Relaxed surfaces of InSbTe3 (P21/m)

Miller indices refer to the conventional cell with roughly a = 7.4 Å, b = 4.3 Å, c = 10.4 Å, beta = 103.7°. A slab's termination, or an adsorbate's site, needn't be the most stable one. Unless it was free, the lattice is the bulk crystal's, which may come from another functional.

A (001) slab (2 In, 2 Sb and 6 Te atoms), relaxed in RPBE:
10
Lattice="4.2712 0 0 0 7.3311 0 0 0 21.674" pbc="T T F"
Te 3.203 0.542 7.106
Te 1.068 4.207 7.149
In 3.203 3.023 8.821
Sb 1.068 6.655 8.772
Te 1.068 1.909 10.79
Te 3.203 5.422 10.884
Sb 3.203 0.676 12.902
In 1.068 4.309 12.853
Te 3.203 3.124 14.525
Te 1.068 6.789 14.568

A (001) slab with H added as an adsorbate (1 H, 4 In, 4 Sb and 12 Te atoms), relaxed in RPBE with the first 12 atoms held:
21
Lattice="4.2712 7.3311 0 -4.2712 7.3311 0 0 0 21.674" pbc="T T F"
Te 1.068 4.207 5.899
Te -1.068 7.873 5.856
Te 3.203 7.873 5.856
Te 1.068 11.538 5.899
Sb -3.203 6.655 7.522
Sb 1.068 6.655 7.522
In -1.068 3.023 7.571
In -1.068 10.354 7.571
Te 1.068 1.909 9.54
Te 1.068 9.24 9.54
Te -1.068 5.422 9.634
Te -1.068 12.753 9.634
In 1.178 11.68 11.364
In 1.031 4.208 11.618
Sb 3.156 7.951 11.635
Sb -1.105 7.888 11.666
Te -1.225 3.06 13.285
Te -3.275 6.649 13.297
Te 1.051 6.685 13.305
Te -1.189 10.3 13.6
H -2.542 9.604 14.323

A (001) slab with H added as an adsorbate (1 H, 4 In, 4 Sb and 12 Te atoms), relaxed in RPBE with the first 12 atoms held:
21
Lattice="4.2712 7.3311 0 -4.2712 7.3311 0 0 0 21.674" pbc="T T F"
Te 1.068 4.207 5.899
Te -1.068 7.873 5.856
Te 3.203 7.873 5.856
Te 1.068 11.538 5.899
Sb -3.203 6.655 7.522
Sb 1.068 6.655 7.522
In -1.068 3.023 7.571
In -1.068 10.354 7.571
Te 1.068 1.909 9.54
Te 1.068 9.24 9.54
Te -1.068 5.422 9.634
Te -1.068 12.753 9.634
In 1.068 4.376 11.455
In 1.068 11.627 11.553
Sb -1.096 7.973 11.705
Sb 3.232 7.973 11.705
Te 1.068 6.757 13.34
Te -0.902 3.054 13.407
Te -3.203 6.729 13.37
Te -1.234 10.385 13.407
H 1.068 2.838 13.726

A (001) slab (4 In, 4 Sb and 12 Te atoms), relaxed in RPBE with the first 12 atoms held:
20
Lattice="4.2712 7.3311 0 -4.2712 7.3311 0 0 0 21.674" pbc="T T F"
Te 1.068 4.207 5.899
Te -1.068 7.873 5.856
Te 3.203 7.873 5.856
Te 1.068 11.538 5.899
Sb -3.203 6.655 7.522
Sb 1.068 6.655 7.522
In -1.068 3.023 7.571
In -1.068 10.354 7.571
Te 1.068 1.909 9.54
Te 1.068 9.24 9.54
Te -1.068 5.422 9.634
Te -1.068 12.753 9.634
In 1.074 4.284 11.607
In 1.061 11.615 11.607
Sb -1.068 7.974 11.661
Sb 3.203 7.984 11.665
Te -1.068 3.102 13.277
Te -3.204 6.763 13.332
Te 1.068 6.763 13.332
Te -1.068 10.422 13.284
